Relaxed crystal structures

EuRe2O8 (P-3m1), relaxed in r2SCAN+rVV10:
{"group": "P-3m1", "cell": {"a": 6.465, "c": 4.835}, "sites": [["Eu", "1a", 0, 0, 0], ["Re", "2d", "1/3", "2/3", 0.3632], ["O", "2d", "1/3", "2/3", 0.7174], ["O", "6i", 0.1852, 0.8148, 0.2552]]}

FeRe2O8 (C2/m), relaxed in r2SCAN+rVV10:
{"group": "C2/m", "cell": {"a": 9.831, "b": 5.637, "c": 5.9, "beta": 90.39}, "sites": [["Fe", "2a", 0, 0, 0], ["Re", "4i", 0.3395, 0, 0.7089], ["O", "4i", 0.1884, 0, 0.8596], ["O", "4i", 0.3077, 0, 0.4233], ["O", "8j", 0.0645, 0.2511, 0.2206]]}

SnMo2O8 (P-3m1), relaxed in r2SCAN+rVV10:
{"group": "P-3m1", "cell": {"a": 5.804, "c": 5.74}, "sites": [["Sn", "1a", 0, 0, 0], ["Mo", "2d", "1/3", "2/3", 0.2998], ["O", "2d", "1/3", "2/3", 0.5958], ["O", "6i", 0.1649, 0.8351, 0.2027]]}

CdMn2O8 (P-3m1), relaxed in r2SCAN+rVV10:
{"group": "P-3m1", "cell": {"a": 5.882, "c": 4.929}, "sites": [["Cd", "1a", 0, 0, 0], ["Mn", "2d", "1/3", "2/3", 0.351], ["O", "2d", "1/3", "2/3", 0.6695], ["O", "6i", 0.1842, 0.8158, 0.248]]}

MnRe2O8 (P-3m1), relaxed in r2SCAN+rVV10:
{"group": "P-3m1", "cell": {"a": 5.822, "c": 5.902}, "sites": [["Mn", "1a", 0, 0, 0], ["Re", "2d", "1/3", "2/3", 0.2977], ["O", "2d", "1/3", "2/3", 0.5876], ["O", "6i", 0.1708, 0.8292, 0.2018]]}

Cr2ZrO8 (P-3m1), no spin, relaxed in r2SCAN+rVV10:
{"group": "P-3m1", "cell": {"a": 5.709, "c": 5.333}, "sites": [["Zr", "1a", 0, 0, 0], ["Cr", "2d", "1/3", "2/3", 0.3173], ["O", "2d", "1/3", "2/3", 0.6113], ["O", "6i", 0.1739, 0.8261, 0.2183]]}

PbCr2O8 (P-3m1), relaxed in r2SCAN+rVV10:
{"group": "P-3m1", "cell": {"a": 5.749, "c": 5.278}, "sites": [["Pb", "1a", 0, 0, 0], ["Cr", "2d", "1/3", "2/3", 0.3263], ["O", "2d", "1/3", "2/3", 0.6234], ["O", "6i", 0.1743, 0.8257, 0.2317]]}
